Relaxed structures: Fm-3m Ni(110) on P21/m HfS3(001)

2 cells of Ni(110) on 1 of HfS3(001), with [001] along [010]; the film is strained by +3.9% and +3.5% in the plane and −4.1% along its normal. The learned potential PET-MAD placed the film on the substrate, for up to three pairs of terminations. DFT then relaxed up to 6 Å on each side of the interface, with the rest of the substrate held and the rest of the film rigid, and the same atoms of each slab alone.

The interface (Hf6Ni20S18), relaxed in r2SCAN+rVV10:
44
Lattice="3.5909 0 0 0 5.0957 0 0 0 50.4" pbc="T T F"
S 0.893 1.917 7.524
S 0.899 4.937 7.514
Hf 2.691 0.877 9.073
S 2.692 3.425 9.974
S 0.897 0.874 10.921
Hf 0.898 3.424 11.818
S 2.693 2.38 13.364
S 2.693 4.452 13.379
S 0.898 1.025 16.422
S 0.898 3.098 16.437
Hf 2.693 2.054 17.982
S 2.693 4.603 18.884
S 0.898 2.053 19.836
Hf 0.898 4.602 20.737
S 2.693 0.535 22.298
S 2.693 3.558 22.282
S 0.898 2.203 25.34
S 0.898 4.276 25.356
Hf 2.693 3.232 26.901
S 2.693 0.683 27.811
S 0.898 3.229 28.727
Hf 0.898 0.68 29.674
S 2.693 2.011 31.065
S 2.693 4.443 31.064
Ni 0.898 1.923 32.305
Ni 0.898 4.53 32.304
Ni 2.693 0.679 33.548
Ni 2.693 3.227 33.549
Ni 0.898 1.955 34.712
Ni 0.898 4.499 34.712
Ni 2.693 0.679 35.901
Ni 2.693 3.227 35.905
Ni 0.898 1.953 37.112
Ni 0.898 4.501 37.112
Ni 2.693 0.679 38.311
Ni 2.693 3.227 38.311
Ni 0.898 1.953 39.488
Ni 0.898 4.501 39.488
Ni 2.693 0.679 40.664
Ni 2.693 3.227 40.664
Ni 0.898 1.953 41.841
Ni 0.898 4.501 41.841
Ni 2.693 0.679 43.018
Ni 2.693 3.227 43.018

The strained slab of Fm-3m Ni(110) alone (Ni20), relaxed in r2SCAN+rVV10:
20
Lattice="3.5909 0 0 0 5.0957 0 0 0 24" pbc="T T F"
Ni 0.897 1.955 6.697
Ni 0.897 4.503 6.697
Ni 2.692 0.681 7.773
Ni 2.692 3.229 7.773
Ni 0.897 1.955 8.991
Ni 0.897 4.503 8.991
Ni 2.692 0.681 10.189
Ni 2.692 3.229 10.189
Ni 0.897 1.955 11.392
Ni 0.897 4.503 11.392
Ni 2.692 0.681 12.588
Ni 2.692 3.229 12.588
Ni 0.897 1.955 13.765
Ni 0.897 4.503 13.765
Ni 2.692 0.681 14.942
Ni 2.692 3.229 14.942
Ni 0.897 1.955 16.118
Ni 0.897 4.503 16.118
Ni 2.692 0.681 17.295
Ni 2.692 3.229 17.295
